Relaxed surfaces of Cu2HgSiTe3Se (Cm)

Miller indices refer to the conventional cell with roughly a = 8.6 Å, b = 8.6 Å, c = 7.2 Å, beta = 126.1°. A slab's termination, or an adsorbate's site, needn't be the most stable one. Unless it was free, the lattice is the bulk crystal's, which may come from another functional.

A (010) slab (6 Cu, 3 Hg, 3 Se, 3 Si and 9 Te atoms), relaxed in r2SCAN+rVV10:
24
Lattice="7.0632 0 0 -2.167 6.8043 0 0 0 26.7004" pbc="T T F"
Te 2.547 0.754 6.806
Cu 0.431 0.387 7.898
Te 1.774 4.239 8.804
Si 1.356 6.762 8.905
Se 5.706 0.75 9.218
Hg -0.665 3.396 9.552
Te 2.259 0.781 10.968
Cu 4.766 6.764 11.103
Cu 2.192 3.339 11.189
Te 4.603 4.256 11.423
Te 6.131 0.889 13.35
Si -1.024 3.414 13.35
Se 1.222 3.979 13.35
Hg 1.295 6.767 13.35
Te 4.603 4.256 15.277
Cu 2.192 3.339 15.512
Cu 4.766 6.764 15.597
Te 2.259 0.781 15.733
Hg -0.665 3.396 17.149
Se 5.706 0.75 17.482
Si 1.356 6.762 17.795
Te 1.774 4.239 17.896
Cu 0.431 0.387 18.803
Te 2.547 0.754 19.895

A (11-1) slab (12 Cu, 6 Hg, 6 Se, 6 Si and 18 Te atoms), relaxed in r2SCAN+rVV10 with the first 22 atoms held:
48
Lattice="7.1257 0 0 -2.1787 10.8353 0 0 0 30.062" pbc="T T F"
Te 4.804 0.975 11.689
Te 0.152 6.393 11.689
Hg 0.275 1.61 12.397
Hg 2.748 7.027 12.397
Se 3.945 4.705 13.158
Se -0.707 10.122 13.158
Cu -0.932 5.304 13.718
Cu 1.541 10.722 13.718
Te 0.417 3.326 14.56
Te 2.89 8.744 14.56
Si 2.837 3.811 14.948
Si -1.815 9.228 14.948
Te 4.088 1.701 15.482
Te -0.564 7.119 15.482
Cu 6.382 2.173 16.509
Cu 1.73 7.59 16.509
Te 2.703 5.29 16.957
Te -1.949 10.707 16.957
Hg 2.826 0.507 17.665
Hg 5.299 5.924 17.665
Se -0.629 3.601 18.426
Se 1.844 9.019 18.426
Se 1.235 5.834 7.724
Se 6.138 0.008 7.827
Hg 5.375 2.345 8.129
Cu 0.993 0.714 8.947
Cu 3.121 6.469 8.85
Te 0.405 9.618 8.944
Te 4.952 4.694 9.201
Si 0.376 5.005 9.577
Si 2.678 10.219 9.702
Te 1.565 2.799 10.177
Te 4.116 8.219 10.284
Cu 3.908 3.324 11.137
Cu -0.62 8.773 11.128
Cu 1.607 4.217 19
Cu 4.078 9.673 19.037
Te 5.518 7.673 19.842
Te 2.889 2.211 19.877
Si 5.399 2.524 20.211
Si 0.827 8.29 20.364
Te 2.175 6.108 20.68
Te 6.424 0.41 21.022
Cu 1.777 0.424 21.222
Cu 4.634 5.932 21.357
Hg 0.212 5.011 22.028
Te 5.074 3.768 22.516
Te 0.848 9.493 22.46

A (221) slab (10 Cu, 5 Hg, 5 Se, 5 Si and 15 Te atoms), relaxed in r2SCAN+rVV10 with the first 8 atoms held:
40
Lattice="5.9556 0 0 0.2048 16.4658 0 0 0 22.8044" pbc="T T F"
Cu 1.723 9.334 11.335
Te 0.282 11.432 11.277
Hg 1.53 5.246 11.416
Te 5.874 7.524 11.428
Si 1.572 13.567 11.419
Cu 1.441 0.974 11.458
Te 5.865 3.007 11.464
Se 0.298 15.463 11.527
Te 5.728 11.882 6.834
Te 6.011 16.06 6.936
Se 0.044 3.493 6.954
Te 5.828 7.417 7.179
Hg 1.24 9.852 7.801
Cu 0.948 13.876 7.754
Cu 1.132 5.358 7.853
Si 0.709 1.665 8.033
Cu 4.904 3.168 9.071
Te 3.236 5.241 9.17
Cu 4.739 11.426 9.152
Te 2.813 1.462 9.331
Si 4.485 7.46 9.276
Te 2.878 13.292 9.271
Hg 4.662 15.367 9.303
Se 3.283 9.432 9.487
Te 3.144 1 13.39
Hg 4.486 11.477 13.446
Si 4.341 3.229 13.538
Te 2.989 9.062 13.54
Se 3.169 5.225 13.591
Te 2.947 13.752 13.551
Cu 5.023 15.434 13.648
Cu 4.698 7.095 13.68
Cu 1.209 5.195 14.848
Cu 0.996 13.227 15.046
Hg 0.962 0.711 15.116
Si 1.055 9.265 15.066
Te 5.734 3.274 15.606
Se 0.148 11.159 15.749
Te 6.028 7.183 15.872
Te 5.717 15.102 16.083

A (221) slab (16 Cu, 8 Hg, 8 Se, 8 Si and 24 Te atoms), relaxed in r2SCAN+rVV10 with the first 24 atoms held:
64
Lattice="5.9556 0 0 0.2048 16.4658 0 0 0 29.0252" pbc="T T F"
Hg 1.53 5.246 11.416
Te 5.874 7.524 11.428
Si 1.572 13.567 11.419
Cu 1.441 0.974 11.458
Te 5.865 3.007 11.464
Se 0.298 15.463 11.527
Te 3.129 1.062 13.351
Cu 4.775 15.43 13.408
Si 4.419 3.197 13.493
Cu 4.493 7.07 13.532
Te 2.961 9.102 13.537
Hg 4.582 11.342 13.49
Te 2.971 13.62 13.502
Se 3.146 5.093 13.601
Te 0.226 7.158 15.424
Cu 1.667 5.06 15.482
Hg 1.474 0.972 15.563
Te 5.818 3.25 15.576
Si 1.516 9.293 15.566
Cu 1.589 13.166 15.606
Te 6.014 15.198 15.611
Se 0.242 11.189 15.674
Te 3.278 13.253 17.498
Cu 4.719 11.156 17.555
Te 5.744 11.883 6.798
Te 6.005 16.085 6.893
Se 0.049 3.515 6.962
Te 5.82 7.425 7.145
Cu 0.93 13.899 7.724
Cu 1.146 5.387 7.838
Hg 1.25 9.849 7.774
Si 0.702 1.675 8.024
Cu 4.877 3.161 9.059
Cu 4.655 11.422 9.065
Te 3.239 5.249 9.169
Te 2.854 13.329 9.25
Te 2.809 1.444 9.321
Si 4.506 7.463 9.265
Hg 4.699 15.352 9.266
Se 3.264 9.422 9.484
Te 0.193 11.458 11.186
Cu 1.688 9.388 11.326
Cu 4.472 2.79 17.744
Te 2.876 4.792 17.715
Hg 4.542 7.006 17.695
Te 2.937 9.344 17.686
Si 4.562 15.437 17.687
Se 3.038 0.852 17.843
Te 0.196 2.835 19.658
Hg 1.527 13.29 19.669
Si 1.445 5.043 19.828
Te 5.99 10.874 19.759
Te 5.937 15.558 19.822
Se 0.254 7.029 19.856
Cu 1.754 8.923 19.938
Cu 1.828 0.794 19.963
Cu 4.261 6.985 21.131
Si 4.054 11.069 21.292
Cu 3.982 15.027 21.31
Hg 3.973 2.533 21.403
Te 2.805 5.091 21.921
Se 3.126 12.952 21.978
Te 3.102 8.983 22.118
Te 2.58 0.446 22.372

A (11-1) slab (12 Cu, 6 Hg, 6 Se, 6 Si and 18 Te atoms), relaxed in r2SCAN+rVV10 with the first 22 atoms held:
48
Lattice="7.169 0 0 -2.1554 10.9668 0 0 0 30.2315" pbc="T T F"
Te 4.833 0.967 11.736
Te 0.171 6.45 11.736
Hg 0.297 1.583 12.454
Hg 2.803 7.067 12.454
Se 4.034 4.699 13.203
Se -0.629 10.182 13.203
Cu -0.881 5.328 13.777
Cu 1.626 10.812 13.777
Te 0.438 3.326 14.638
Te 2.945 8.809 14.638
Si 2.903 3.801 15.014
Si -1.76 9.284 15.014
Te 4.154 1.652 15.565
Te -0.509 7.136 15.565
Cu 6.464 2.126 16.583
Cu 1.802 7.609 16.583
Te 2.754 5.295 17.06
Te -1.908 10.778 17.06
Hg 2.88 0.428 17.778
Hg 5.387 5.911 17.778
Se -0.552 3.543 18.527
Se 1.955 9.026 18.527
Se 1.295 5.859 7.819
Se 6.19 0.006 7.933
Hg 5.431 2.346 8.243
Cu 3.165 6.521 8.96
Te 0.453 9.725 9.012
Cu 1.016 0.697 9.052
Te 5.017 4.728 9.254
Si 0.402 5.022 9.654
Si 2.735 10.311 9.777
Te 1.594 2.808 10.249
Te 4.175 8.298 10.351
Cu 3.957 3.33 11.173
Cu -0.586 8.841 11.175
Cu 1.686 4.19 19.106
Cu 4.187 9.703 19.135
Te 5.637 7.69 19.932
Te 2.98 2.171 19.964
Si 5.503 2.457 20.287
Si 0.915 8.296 20.447
Te 2.271 6.111 20.776
Te 6.53 0.339 21.099
Cu 1.846 0.356 21.261
Cu 4.752 5.91 21.407
Hg 0.299 4.958 22.061
Te 0.931 9.55 22.512
Te 5.193 3.741 22.564

A (110) slab (12 Cu, 6 Hg, 6 Se, 6 Si and 18 Te atoms), relaxed in r2SCAN+rVV10 with the first 22 atoms held:
48
Lattice="7.121 0 0 -2.1126 10.9691 0 0 0 30.3358" pbc="T T F"
Te 6.293 3.903 11.762
Te 1.676 9.388 11.762
Hg 3.619 3.318 12.489
Hg -0.998 8.802 12.489
Te 6.977 0.214 13.243
Te 2.36 5.699 13.243
Cu -0.025 5.066 13.907
Cu 2.479 10.55 13.907
Se 3.467 1.582 14.644
Se -1.15 7.066 14.644
Si 1.239 1.184 15.137
Si 3.743 6.669 15.137
Te -0.144 3.242 15.681
Te 2.36 8.726 15.681
Cu 4.592 2.728 16.441
Cu -0.025 8.213 16.441
Te 3.788 5.072 17.12
Te -0.828 10.557 17.12
Hg 1.115 4.486 17.847
Hg 3.619 9.971 17.847
Te 4.473 1.383 18.602
Te -0.144 6.868 18.602
Te 0.531 9.989 7.65
Te 4.941 4.835 7.769
Hg 5.704 2.373 8.267
Cu -1.515 9.476 8.949
Cu 2.814 4.257 9.077
Se 1.314 6.071 9.143
Se 6.011 0.166 9.374
Si 1.527 10.855 9.694
Si -0.786 5.567 9.822
Te 2.395 2.077 10.27
Te 4.837 7.558 10.342
Cu 2.404 7.02 11.048
Cu -0.004 1.568 11.059
Cu 2.14 0.617 19.333
Cu 4.625 6.142 19.344
Se 1.028 2.691 19.914
Se 3.412 8.198 19.938
Si 5.881 2.546 20.429
Si 1.232 7.628 20.582
Te -0.325 9.673 21.049
Cu 2.178 4.322 21.136
Te 4.664 4.539 21.31
Cu 4.228 9.874 21.32
Hg 3.737 0.106 22.114
Te 1.228 6.202 22.527
Te 6.142 1.077 22.567

A (001) slab (6 Cu, 3 Hg, 3 Se, 3 Si and 9 Te atoms), relaxed in r2SCAN+rVV10 with the first 14 atoms held:
24
Lattice="6.0292 0 0 -0.023 6.0292 0 0 0 31.5317" pbc="T T F"
Se 3.15 3.162 11.577
Te 5.871 5.894 11.684
Cu 4.503 1.657 12.887
Cu 1.64 4.509 12.887
Te 2.936 0.194 14.278
Te 0.183 2.937 14.278
Hg 4.557 4.574 15.829
Si 1.479 1.485 15.906
Se 0.193 0.193 17.335
Te 2.913 2.925 17.441
Cu 4.712 1.54 18.644
Cu 1.522 4.718 18.644
Te 5.985 3.254 20.035
Te 3.231 5.997 20.035
Cu 1.447 4.479 8.403
Te 5.618 2.967 8.463
Te 3.3 6.004 8.483
Hg 1.501 1.524 10.017
Si 4.44 4.458 10.15
Hg 1.507 1.515 21.643
Si 4.507 4.521 21.668
Se 3.395 3.09 23.068
Cu 1.642 4.49 23.21
Te 5.789 6.003 23.316

A (11-2) slab (8 Cu, 4 Hg, 4 Se, 4 Si and 12 Te atoms), relaxed in r2SCAN+rVV10 with the first 12 atoms held:
32
Lattice="6.0292 0 0 -3.0037 10.7593 0 0 0 26.9072" pbc="T T F"
Hg 1.485 7.942 11.132
Te 3.14 5.73 11.567
Te 2.823 1.746 12.114
Cu 1.431 3.905 12.056
Si -1.615 10.468 12.64
Te -0.158 8.506 13.325
Cu -1.431 6.314 13.582
Se 0.079 4.475 13.968
Hg 4.466 2.277 14.358
Te 0.092 0.064 14.793
Te 2.8 6.839 15.34
Cu 1.408 8.998 15.283
Se 3.273 5.041 7.541
Te 3.461 0.603 7.825
Cu 1.673 6.471 8.24
Hg 1.916 2.711 8.462
Te -0.337 7.647 8.881
Si 4.49 5.438 9.418
Cu -1.049 10.182 9.371
Cu 4.363 1.187 10.134
Te -0.192 3.384 10.123
Se 3.092 10.226 10.76
Si 1.352 4.823 15.869
Te 2.768 2.803 16.524
Cu 1.506 0.615 16.863
Se -0.044 9.473 17.162
Cu 4.892 3.123 17.737
Hg -1.764 6.987 17.747
Te 0.248 5.155 18.116
Si 1.761 9.752 18.446
Te -0.128 1.119 18.808
Te 2.702 7.989 19.811

A (111) slab (8 Cu, 4 Hg, 4 Se, 4 Si and 12 Te atoms), relaxed in r2SCAN+rVV10 with the first 12 atoms held:
32
Lattice="6.0292 0 0 -2.9347 10.6824 0 0 0 26.9337" pbc="T T F"
Se 3.196 9.886 11.476
Cu 1.454 1.178 11.768
Te -0.112 3.16 12.15
Hg 1.531 5.385 12.568
Te -0.112 7.643 13.037
Cu 1.686 9.458 13.305
Te 3.163 0.849 13.629
Si 4.46 2.95 14.218
Se 3.173 4.808 14.725
Cu -1.503 6.782 15.017
Te 2.959 8.764 15.4
Hg 1.508 0.306 15.817
Te -0.112 0.741 7.174
Se 0.021 4.597 7.92
Si 0.693 2.576 8.555
Te -0.297 8.324 8.791
Cu 1.116 6.266 9.142
Hg 1.602 10.246 9.231
Te 2.805 2.14 9.779
Cu 4.887 3.855 9.882
Te 3.24 5.894 10.387
Si -1.528 8.043 10.964
Te -0.033 2.665 16.233
Cu 1.908 4.395 16.759
Te 0.228 6.453 16.889
Si 1.466 8.62 17.462
Cu 4.035 2.267 17.705
Se 0.383 10.636 17.904
Hg 4.068 5.893 18.536
Cu -1.484 9.652 18.679
Te 2.62 3.684 19.105
Te 2.776 8.283 19.591

A (11-1) slab (6 Cu, 3 Hg, 3 Se, 3 Si and 9 Te atoms), relaxed in r2SCAN+rVV10 with the first 10 atoms held:
24
Lattice="6.0292 0 0 -2.9807 6.52 0 0 0 29.4826" pbc="T T F"
Hg 1.485 6.131 11.705
Se 0.079 1.715 12.454
Cu -1.431 3.504 13.028
Te -0.158 5.536 13.889
Si 1.366 1.06 14.265
Te 2.8 3.091 14.816
Cu 1.408 4.995 15.834
Te 0.069 0.303 16.311
Hg 4.443 2.441 17.029
Se 0.056 4.545 17.778
Se 2.998 5.329 7.328
Te -0.039 2.894 8.345
Cu 4.968 0.593 8.369
Si -1.622 4.765 8.947
Te 2.771 0.356 9.581
Cu 1.292 2.298 10.419
Te 3.139 3.983 11.036
Cu -1.554 6.224 18.409
Te 2.714 1.801 19.111
Si 1.284 3.903 19.671
Te 2.89 5.742 20.334
Cu 4.647 1.411 20.709
Te -0.159 3.375 21.613
Hg 2.845 0.71 22.585

A (130) slab (8 Cu, 4 Hg, 4 Se, 4 Si and 12 Te atoms), relaxed in r2SCAN+rVV10 with the first 12 atoms held:
32
Lattice="7.121 0 0 0.3917 11.1697 0 0 0 24.2808" pbc="T T F"
Te 4.18 8.84 10.231
Hg 1.506 7.978 10.588
Te 2.36 1.567 10.722
Cu 7.096 0.752 11.142
Se 1.354 5.42 11.646
Si 6.247 4.835 11.888
Te 7.369 9.705 12.392
Cu 4.984 8.831 12.671
Te 6.293 2.483 12.862
Hg 3.619 1.62 13.219
Te 4.864 6.379 13.353
Cu 2.479 5.564 13.773
Te 2.348 0.365 7.14
Te 2 3.258 7.305
Te 0.741 7.788 7.892
Cu 0.772 10.277 8.067
Hg 6.73 3.318 8.531
Se 5.951 0.644 9.004
Cu 5.758 7.294 9.068
Si 3.749 0.035 9.286
Te 4.902 4.973 9.697
Cu 2.433 3.957 9.852
Se 3.857 10.179 14.274
Si 1.583 9.672 14.561
Te 2.375 3.384 15.081
Cu 7.038 2.352 15.372
Hg 6.592 6.001 15.495
Te 1.858 7.335 15.581
Cu 4.847 0.297 15.726
Si 4.383 2.404 16.336
Te 0.533 11.121 16.302
Se 5.994 3.866 16.976

A (20-1) slab (6 Cu, 3 Hg, 3 Se, 3 Si and 9 Te atoms), relaxed in r2SCAN+rVV10 with the first 8 atoms held:
24
Lattice="7.169 0 0 -2.0791 6.861 0 0 0 25.1416" pbc="T T F"
Te 1.57 4.154 11.385
Cu 1.198 1.627 11.66
Cu 3.881 5.242 11.66
Se 6.113 0.784 11.786
Si 4.982 1.623 13.625
Hg 0.297 5.099 13.731
Te 2.517 1.031 13.757
Te 4.833 4.153 13.757
Te 6.271 0.666 6.818
Se 1.389 4.288 7.534
Cu 0.913 1.984 7.881
Cu 3.456 5.412 7.881
Hg 5.116 1.523 9.14
Si 0.31 5.089 9.354
Te 2.371 0.765 9.543
Te 5.045 4.37 9.543
Te 6.241 0.688 15.628
Cu 1.397 1.819 15.944
Cu 3.754 4.996 15.944
Se 1.461 4.234 16.071
Hg 4.557 1.938 17.456
Si 0.346 5.062 17.939
Te 2.188 0.736 18.151
Te 5.02 4.554 18.151

A (31-3) slab (10 Cu, 5 Hg, 5 Se, 5 Si and 15 Te atoms), relaxed in r2SCAN+rVV10 with the first 14 atoms held:
40
Lattice="7.1975 0 0 -2.5537 13.2586 0 0 0 24.9359" pbc="T T F"
Cu 0.014 6.296 10.479
Hg 3.63 8.27 10.918
Te 2.394 5.779 11.227
Cu 0.014 10.201 11.516
Se -0.967 8.024 11.844
Si 3.628 12.432 11.889
Te 2.394 10.279 12.422
Te -1.122 12.251 12.569
Cu 2.568 1.294 12.672
Hg 6.183 3.268 13.111
Te 4.948 0.777 13.42
Cu 2.568 5.199 13.709
Se 1.587 3.022 14.037
Si -1.015 7.43 14.082
Se 3.444 4.705 7.427
Si 0.895 8.89 7.574
Cu 4.603 6.695 7.832
Te -0.101 6.662 7.912
Te 3.401 8.888 8.012
Cu 4.454 10.968 8.802
Te -0.274 10.641 9.014
Hg 0.976 13.064 9.309
Si 3.575 4.248 9.556
Se 3.638 13.003 9.606
Cu -0.097 1.9 9.799
Te 2.353 2.082 10.223
Te 5.999 4.036 10.375
Te 4.949 5.247 14.643
Te 1.509 7.405 14.632
Cu 2.789 9.7 14.885
Hg -0.568 11.408 15.471
Te 5.088 8.994 15.681
Cu 5.169 0.064 15.877
Si 1.652 2.156 16.224
Se 1.806 11.177 16.378
Cu 5.537 3.812 16.596
Te 0.374 0.074 16.742
Hg 1.107 5.775 16.666
Te 3.972 1.949 17.147
Te 0.431 3.616 17.991

A (24-1) slab (12 Cu, 6 Hg, 6 Se, 6 Si and 18 Te atoms), relaxed in r2SCAN+rVV10 with the first 23 atoms held:
48
Lattice="11.0782 0 0 5.1923 9.8973 0 0 0 26.7449" pbc="T T F"
Te 2.81 3.138 10.927
Cu 7.239 4.423 10.948
Se 10.585 7.991 11.107
Cu 15.463 9.425 11.154
Te 14.456 7.181 11.82
Si 8.452 8.361 11.932
Hg 11.275 3.43 11.98
Te 6.469 2.321 12.163
Te 7.701 6.102 12.836
Cu 12.13 7.387 12.856
Se 10.284 1.058 13.016
Cu 4.084 2.492 13.063
Te 3.077 0.248 13.728
Si 8.151 1.428 13.841
Hg 5.088 6.394 13.889
Te 11.36 5.285 14.072
Te 12.592 9.066 14.745
Cu 0.75 0.454 14.765
Se 4.097 4.022 14.925
Cu 8.975 5.456 14.971
Te 7.968 3.212 15.637
Si 13.042 4.392 15.75
Hg 9.979 9.358 15.797
Se 12.084 2.403 7.315
Te 8.732 0.419 8.084
Te 13.13 6.244 8.264
Si 10.428 2.172 8.686
Se 5.721 5.063 9.22
Cu 1.539 1.475 9.431
Cu 14.097 8.27 9.467
Cu 11.125 6.115 9.77
Te 9.523 4.196 9.874
Si 3.671 5.358 9.967
Te 6.749 8.967 10.094
Hg 7.081 0.309 10.381
Te 5.297 8.206 16.038
Te 12.003 2.26 16.607
Cu 5.622 3.4 16.667
Cu 13.95 8.088 16.696
Se 9.173 6.974 16.783
Te 12.703 6.09 17.662
Si 7.127 7.364 17.682
Te 4.882 1.353 17.913
Hg 7.874 0.266 18.068
Cu 2.406 0.889 18.061
Hg 4.07 5.417 18.391
Te 6.644 5.007 18.607
Te 7.077 8.93 19.582

A (24-1) slab (12 Cu, 6 Hg, 6 Se, 6 Si and 18 Te atoms), relaxed in r2SCAN+rVV10 with the first 23 atoms held:
48
Lattice="11.0782 0 0 5.1923 9.8973 0 0 0 26.7449" pbc="T T F"
Te 2.81 3.138 10.927
Cu 7.239 4.423 10.948
Se 10.585 7.991 11.107
Cu 15.463 9.425 11.154
Te 14.456 7.181 11.82
Si 8.452 8.361 11.932
Hg 11.275 3.43 11.98
Te 6.469 2.321 12.163
Te 7.701 6.102 12.836
Cu 12.13 7.387 12.856
Se 10.284 1.058 13.016
Cu 4.084 2.492 13.063
Te 3.077 0.248 13.728
Si 8.151 1.428 13.841
Hg 5.088 6.394 13.889
Te 11.36 5.285 14.072
Te 12.592 9.066 14.745
Cu 0.75 0.454 14.765
Se 4.097 4.022 14.925
Cu 8.975 5.456 14.971
Te 7.968 3.212 15.637
Si 13.042 4.392 15.75
Hg 9.979 9.358 15.797
Se 12.082 2.405 7.32
Te 8.726 0.421 8.1
Te 13.13 6.242 8.26
Si 10.425 2.177 8.692
Se 5.722 5.069 9.221
Cu 1.539 1.476 9.433
Cu 14.106 8.263 9.465
Cu 11.128 6.117 9.767
Te 9.522 4.202 9.876
Si 3.67 5.36 9.967
Te 6.752 8.967 10.093
Hg 7.05 0.305 10.375
Te 5.284 8.208 16.019
Te 12.012 2.253 16.621
Cu 5.639 3.449 16.666
Cu 13.945 8.086 16.694
Se 9.155 6.986 16.787
Te 12.701 6.089 17.663
Si 7.1 7.386 17.678
Te 4.91 1.374 17.881
Hg 7.926 0.307 18.04
Cu 2.467 0.899 18.058
Hg 4.069 5.421 18.399
Te 6.65 5.028 18.607
Te 6.92 8.977 19.544

A (131) slab (10 Cu, 5 Hg, 5 Se, 5 Si and 15 Te atoms), relaxed in r2SCAN+rVV10 with the first 13 atoms held:
40
Lattice="7.169 0 0 -2.6596 13.1958 0 0 0 25.0195" pbc="T T F"
Hg -0.284 11.607 10.933
Te 3.649 0.921 11.253
Cu 3.201 9.513 11.555
Te 4.253 11.822 11.855
Si -0.185 7.613 12.057
Se 0.946 9.604 12.402
Cu 3.377 5.357 12.481
Te 4.52 7.635 12.662
Hg -0.208 3.39 13.146
Te 1.066 5.899 13.465
Cu 3.277 1.295 13.767
Te 4.329 3.605 14.067
Si 4.401 12.591 14.269
Te 2.56 2.144 7.285
Si 2.521 11.079 7.484
Cu 1.249 0.059 7.761
Se 3.438 13.096 7.971
Te -0.004 11.163 8.073
Cu -1.109 9.091 8.756
Te 3.593 9.263 9.032
Hg 2.478 6.759 9.282
Te -0.282 6.896 9.577
Si 2.463 2.56 9.661
Cu 5.866 4.634 9.89
Se 3.567 4.572 10.226
Cu 5.961 0.408 10.299
Te 0.028 2.634 10.445
Se 1.022 1.422 14.619
Cu 0.586 10.081 14.739
Te 1.853 12.433 14.76
Hg 4.057 8.525 15.418
Te -1.588 10.956 15.759
Cu 0.697 6.386 15.973
Cu 0.563 2.83 16.448
Si 4.403 4.658 16.411
Te 1.603 8.687 16.56
Hg 4.809 0.991 16.715
Se 5.572 6.561 16.674
Te 2.05 4.663 17.311
Te 5.712 3.096 18

A (31-1) slab (16 Cu, 8 Hg, 8 Se, 8 Si and 24 Te atoms), relaxed in r2SCAN+rVV10 with the first 24 atoms held:
64
Lattice="11.1216 0 0 0.6499 14.3234 0 0 0 24.7703" pbc="T T F"
Cu 0.11 1.305 10.568
Cu 0.435 8.467 10.568
Se 0.941 3.524 11.008
Se 1.266 10.686 11.008
Hg 7.276 2.387 11.152
Hg 7.601 9.549 11.152
Te 8.258 4.978 11.538
Te 8.583 12.139 11.538
Cu 3.214 3.574 11.811
Cu 3.538 10.736 11.811
Te 4.428 5.832 11.974
Te 4.753 12.993 11.974
Si 10.636 4.721 12.385
Si 10.961 11.883 12.385
Te 10.919 -0.001 12.733
Te 11.244 7.16 12.733
Cu 6.672 6.102 13.196
Cu 6.997 13.264 13.196
Se 7.179 1.16 13.635
Se 7.503 8.322 13.635
Hg 2.391 0.023 13.779
Hg 2.716 7.184 13.779
Te 3.373 2.613 14.165
Te 3.698 9.775 14.165
Te 9.662 4.686 7.17
Te 9.66 11.09 7.738
Si 8.01 2.991 8.013
Se 5.808 6.069 8.177
Se 6.195 13.352 8.191
Cu 5.952 3.739 8.471
Te 1.705 0.216 8.768
Te 2.08 7.459 8.775
Cu 5.682 11.239 8.77
Hg 0.768 12.295 8.781
Hg 0.656 5.129 8.877
Cu 7.967 5.382 9.022
Cu 8.43 12.937 9.112
Te 9.406 8.651 9.156
Te 8.989 1.021 9.301
Si 4.383 6.96 9.715
Si 4.711 14.195 9.72
Te 4.588 2.353 10.067
Te 4.97 9.414 10.188
Cu 9.475 1.186 14.572
Te 10.727 3.549 14.64
Cu 9.69 8.167 14.606
Te 10.86 10.572 14.578
Si 6.107 9.567 14.972
Si 5.751 2.299 15.081
Cu 1.973 4.328 15.33
Cu 2.02 11.265 15.265
Te 6.387 4.744 15.36
Te 6.593 12.033 15.454
Hg 9.104 5.472 15.754
Hg 9.307 12.478 15.896
Se 2.491 6.34 16.293
Cu 4.883 13.77 16.304
Cu 4.792 6.419 16.358
Se 2.667 13.132 16.44
Si 0.911 0.854 16.648
Te 9.545 0.442 17.048
Te 9.09 7.824 17.102
Te 6.225 8.288 17.194
Te 5.649 1.234 17.266

A (40-3) slab (12 Cu, 6 Hg, 6 Se, 6 Si and 18 Te atoms), relaxed in r2SCAN+rVV10 with the first 20 atoms held:
48
Lattice="8.5429 0 0 -4.2714 12.3208 0 0 0 25.6814" pbc="T T F"
Te -2.328 8.974 10.598
Te 2.328 8.974 10.598
Cu 2.251 1.519 11.107
Cu 6.292 1.519 11.107
Te 0 0.291 11.266
Se 4.271 0.335 11.677
Si 0 5.052 11.901
Hg 4.271 5.017 12.027
Te 1.944 3.57 12.586
Te 6.599 3.57 12.586
Cu -2.251 8.436 13.095
Cu 2.251 8.436 13.095
Te 0 7.209 13.254
Se 4.271 7.252 13.666
Si 0 11.969 13.89
Hg 4.271 11.934 14.015
Te -1.944 10.488 14.575
Te 1.944 10.488 14.575
Cu 2.02 3.033 15.083
Cu 6.523 3.033 15.083
Te 0 10.926 7.032
Si 4.271 3.509 7.42
Se 4.271 10.988 7.698
Cu -2.134 11.986 7.685
Cu 2.134 11.986 7.685
Te 2.439 1.998 8.578
Te 6.104 1.998 8.578
Hg 0 3.185 8.582
Te 4.271 5.511 9.168
Cu -2.138 6.698 9.6
Cu 2.138 6.698 9.6
Se 0 5.703 9.66
Hg 0 10.441 9.754
Si 4.271 10.439 9.891
Te 4.271 1.824 15.192
Se 0 1.84 15.71
Si 4.271 6.496 15.885
Hg 0 6.705 16.206
Te 2.303 5.076 16.614
Te 6.24 5.076 16.614
Cu -2.023 9.749 17.041
Cu 2.023 9.749 17.041
Te 4.271 8.532 17.364
Hg 4.271 0.425 17.549
Si 0 0.709 17.661
Se 0 8.81 17.756
Te -2.357 11.852 18.667
Te 2.357 11.852 18.667

A (041) slab (12 Cu, 6 Hg, 6 Se, 6 Si and 18 Te atoms), relaxed in r2SCAN+rVV10 with the first 19 atoms held:
48
Lattice="8.5103 0 0 -4.1265 12.2812 0 0 0 25.9638" pbc="T T F"
Se 0.209 5.649 10.787
Te 4.064 5.748 10.824
Cu 4.288 0.776 11.135
Cu 0.033 0.696 11.351
Te 2.145 2.107 11.546
Te 6.4 1.973 11.907
Hg 2.201 9.635 12.266
Si -2.159 9.707 12.293
Se 4.528 11.046 12.79
Te -0.127 11.146 12.827
Cu 0.097 6.174 13.137
Cu 4.352 6.094 13.354
Te -2.046 7.504 13.549
Te 2.21 7.371 13.909
Hg 2.137 2.751 14.268
Si 6.287 2.824 14.295
Se 4.464 4.163 14.792
Te -0.191 4.263 14.829
Cu 4.416 11.572 15.14
Te 6.267 4.012 7.26
Si 2.055 11.29 7.719
Te 2.069 3.815 7.788
Cu 4.302 2.611 7.919
Cu -0.224 2.736 7.878
Se 4.502 0.429 8.776
Te 8.184 0.414 8.805
Hg -1.965 11.552 8.785
Te 2.117 9.262 9.418
Cu 4.177 7.978 9.762
Te -2.044 8.941 9.843
Cu 0.187 7.78 9.893
Hg 6.363 4.113 10.004
Si 2.036 4.341 10.227
Cu 0.176 11.381 15.367
Te 6.387 0.593 15.522
Te 2.171 0.462 15.956
Si 2.091 8.266 16.3
Hg -2.122 8.04 16.399
Se 0.25 9.511 16.809
Te 4.107 9.701 16.879
Cu 4.334 4.869 17.127
Cu 0.034 4.847 17.321
Te 2.186 6.196 17.737
Hg 6.323 2.014 17.869
Si 2.012 1.792 18.046
Te 6.406 5.919 18.16
Se 0.203 2.865 18.805
Te 3.978 2.966 18.992

A (31-2) slab (8 Cu, 4 Hg, 4 Se, 4 Si and 12 Te atoms), relaxed in r2SCAN+rVV10 with the first 12 atoms held:
32
Lattice="7.169 0 0 0.4277 11.1625 0 0 0 25.5485" pbc="T T F"
Te 6.66 10.275 10.659
Cu 1.374 0.015 11.328
Te 0.438 6.484 11.661
Si 2.903 7.081 11.765
Se 1.527 2.187 12.36
Cu 3.782 3.015 12.565
Te 2.754 9.371 12.851
Hg 5.387 10.255 13.188
Te 4.154 5.456 13.274
Cu 6.464 6.358 13.943
Te 5.1 1.665 14.277
Si 0.396 2.262 14.381
Se 6.068 0.774 7.248
Te 1.877 3.813 7.836
Cu 0.91 1.556 8.053
Te 3.01 11.127 9.046
Si 4.963 0.817 9.17
Cu 3.59 4.775 9.297
Se 3.865 7.094 9.705
Hg 0.577 4.035 10.243
Te 5.064 3.059 10.385
Cu 5.925 7.899 10.456
Se 6.448 8.526 15
Cu 1.603 9.213 15.171
Hg 2.409 5.863 15.383
Te 7.234 4.456 15.611
Te 1.753 0.596 15.786
Cu 4.262 0.646 16.393
Te 2.812 7.966 17.058
Si 5.44 8.04 17.145
Hg 6.968 0.044 17.462
Te 5.098 10.425 18.435
